Relaxed point defects in Mg3PaN4 (P2/c)

Each is one defect in a periodic cell, named by the atoms that it adds and removes. Nearby atoms may have rearranged, and its site needn't be the most stable one. Unless it was free, the lattice is the bulk crystal's, which may come from another functional.

One interstitial H atom (HMg18N24Pa6, net moment 4.9 μB), relaxed in r2SCAN with the lattice free:
49
Lattice="5.5779 6.4152 -0.0863 -7.5824 -0.0298 5.4544 3.5531 -6.4274 5.3609" pbc="T T T"
Mg -0.375 0.778 1.142
Pa 2.323 2.311 1.302
Mg 5.076 4.117 1.269
N 3.216 0.807 2.602
N 3.13 3.956 2.612
N 0.344 -0.745 2.687
H -1.517 0.158 2.665
N -2.371 0.725 2.749
N 0.433 2.454 2.682
N 6.003 2.485 2.652
Pa 1.272 -2.262 3.998
Mg 4.064 -0.693 3.988
Mg 1.257 0.815 3.981
Mg 6.851 0.825 3.953
Mg 4.063 2.359 3.976
Pa 1.263 4.107 3.995
Mg -4.296 0.783 4.09
Mg -1.518 2.343 4.068
Mg -1.536 -0.833 4.308
N 7.775 -0.769 5.247
N 2.192 -0.796 5.298
N 2.123 2.447 5.298
N 2.113 -3.968 5.35
N 4.999 -2.461 5.356
N -0.578 -2.435 5.399
N -3.406 -0.828 5.414
N -6.16 0.794 5.425
N -0.654 0.779 5.442
N 4.934 0.802 5.36
N -3.425 2.464 5.354
N -0.575 3.936 5.393
Pa 0.263 -4.103 6.701
Mg 3.054 -2.375 6.68
Mg 0.288 -0.817 6.728
Mg 5.785 -0.827 6.66
Mg 3.068 0.699 6.674
Pa 0.28 2.272 6.699
Mg -2.539 -2.374 6.78
Mg -5.276 -0.822 6.762
Mg -2.507 0.687 6.773
N 1.118 -2.483 8.011
N 3.922 -0.819 8.047
N 1.197 0.782 7.995
N -1.555 -3.978 8.107
N -4.44 -2.48 8.087
N -1.642 -0.813 8.131
Mg 2.067 -0.721 9.341
Mg -3.498 -4.072 9.432
Pa -0.727 -2.298 9.425
